Relaxed structures from a DFT study of interstitial O in amorphous InGaZnO4 of low density (5.24 g/cm³)

They can include metastable forms and reference structures, such as a clean host or a free molecule. Learned potentials proposed many of the starting structures, and made any amorphous part.

A periodic cell (Ga24In24O97Zn24, charge -2), relaxed in HSE06:
169
Lattice="13.1051 0 0 0 13.1051 0 0 0 13.1051" pbc="T T T"
O 5.738 12.658 0.032
Zn 5.054 1.834 0.13
Ga 9.647 7.637 0.071
Zn 10.755 4.545 0.162
O 0.253 10.499 0.244
O 5.204 4.055 0.323
O 1.403 5.384 0.34
O 11.353 8.199 0.383
Zn 7.592 10.099 0.409
O 9.347 5.879 0.522
Ga 4.682 11.099 0.523
In 2.479 7.162 0.603
O 5.666 9.492 0.557
O 3.252 1.314 0.726
Zn 12.476 12.128 0.716
O 2.87 11.35 0.854
O 10.793 13.033 0.906
O 6.576 6.577 1.227
O 8.682 8.717 1.197
O 8.084 11.84 1.192
O 6.379 1.964 1.587
O 10.305 3.271 1.668
Ga 0.619 4.431 1.713
In 1.59 0.809 1.802
O 12.084 5.435 1.771
Zn 5.486 8.025 1.835
O 0.492 2.607 1.902
Ga 8.122 5.935 1.883
Ga 5.676 3.676 2.028
In 12.485 7.495 2.005
O 1.238 8.274 1.952
Zn 1.431 10.333 1.985
Ga 9.54 12.557 2.161
In 6.529 12.988 2.178
O 3.743 7.077 2.29
O 5.07 11.494 2.447
Zn 11.818 2.143 2.461
In 8.516 2.596 2.461
O 7.35 4.324 2.497
O 0.353 12.173 2.503
Zn 9.876 9.243 2.562
O 8.356 0.666 2.991
O 1.341 5.102 3.306
O 10.135 11.168 3.296
O 4.481 3.807 3.386
In 10.77 4.738 3.353
O 9.177 6.185 3.365
O 11.36 8.404 3.425
Zn 3.289 5.417 3.474
O 2.544 0.679 3.622
O 11.011 0.822 3.56
O 2.562 10.245 3.611
O 5.579 8.601 3.792
In 3.35 8.403 3.91
In 3.652 12.085 3.904
Zn 5.879 10.448 4.013
O 5.45 0.576 4.076
O 7.356 11.607 4.123
In 12.178 12.324 4.131
O 12.129 3.336 4.195
O 9.242 3.417 4.269
O 8.741 8.869 4.313
Ga 8.877 10.701 4.627
Zn 8.141 4.947 4.693
Ga 0.41 4.419 4.788
In 4.745 2.355 4.925
O 11.765 5.889 4.868
Zn 7.07 7.944 4.916
O 3.379 6.685 4.993
In 10.349 7.519 5.049
Zn 10.502 1.965 5.093
Ga 1.779 1.371 5.163
In 7.204 0.271 5.323
O 1.86 3.205 5.263
O 6.695 6.027 5.351
O 4.509 10.97 5.445
O 0.35 0.365 5.514
O 11.612 11.665 5.932
O 6.679 2.322 5.966
Zn 4.815 5.952 5.994
O 9.091 0.742 6.056
O 3.345 1.105 6.138
O 9.369 5.887 6.142
O 4.328 3.978 6.3
O 8.71 10.972 6.386
O 0.376 4.753 6.644
In 11.23 4.893 6.685
O 10.486 3.008 6.789
Ga 2.483 3.997 6.879
O 7.477 8.323 6.857
O 10.52 8.511 6.91
Ga 4.844 11.463 7.15
Zn 10.046 12.29 7.077
O 6.27 12.624 7.06
Ga 12.88 12.598 7.118
In 8.567 2.475 7.229
In 7.696 6.232 7.336
Zn 5.742 3.37 7.48
Ga 8.999 9.516 7.483
O 2.674 5.583 7.78
O 5.426 6.61 7.816
O 0.319 10.947 7.833
Ga 2.835 0.912 7.915
O 11.406 0.265 8.037
O 7.444 4.182 7.996
Zn 0.682 6.045 8.117
Zn 5.875 8.468 8.105
In 12.058 9.449 8.083
O 1.146 0.288 8.278
O 2.387 2.745 8.298
O 0.44 7.917 8.356
O 5.231 10.203 8.412
O 3.823 12.497 8.352
O 10.308 10.743 8.46
Ga 6.258 0.427 8.627
O 5.117 1.888 8.643
O 11.366 5.649 8.585
O 7.942 1.129 8.739
Ga 4.02 6.004 8.948
O 12.452 2.902 9.179
O 8.183 9.377 9.164
O 8.431 6.428 9.335
Ga 11.383 1.441 9.363
Zn 1.177 11.722 9.372
Ga 1.095 3.228 9.527
O 9.882 2.601 9.737
O 4.965 4.573 9.683
Zn 11.096 4.142 9.828
O 3.429 7.489 9.848
Zn 7.148 4.753 9.944
O 1.023 5.023 9.925
Zn 6.622 10.376 9.895
In 10.481 6.914 9.954
O 11.286 8.783 10.034
In 1.478 8.113 10.142
Ga 5.171 2.843 10.249
Zn 4.207 11.874 10.177
O 6.15 12.459 10.157
O 6.106 8.434 10.309
Ga 8.36 1.839 10.398
In 9.636 10.193 10.398
O 0.815 10.101 10.545
Ga 7.577 7.452 10.657
O 6.982 2.975 10.785
O 2.379 12.377 10.846
O 11.597 0.887 11.131
O 1.258 2.328 11.116
O 11.03 5.416 11.333
O 4.412 1.746 11.416
O 6.925 5.928 11.498
O 9.135 8.028 11.458
In 4.456 8.486 11.526
O 0.159 7.414 11.566
O 4.306 10.606 11.633
O 7.734 10.756 11.591
O 8.512 0.507 11.658
In 0.098 5.365 11.745
O 10.832 10.963 11.837
In 2.544 0.986 11.947
In 12.287 9.34 11.93
Ga 7.076 12.46 11.871
Ga 12.808 1.893 12.09
Zn 10.313 12.835 12.124
O 2.482 8.648 12.241
In 2.049 10.71 12.168
O 12.366 3.573 12.636
O 4.312 6.773 12.656
Ga 5.745 5.704 12.877
O 0.554 0.53 13.055
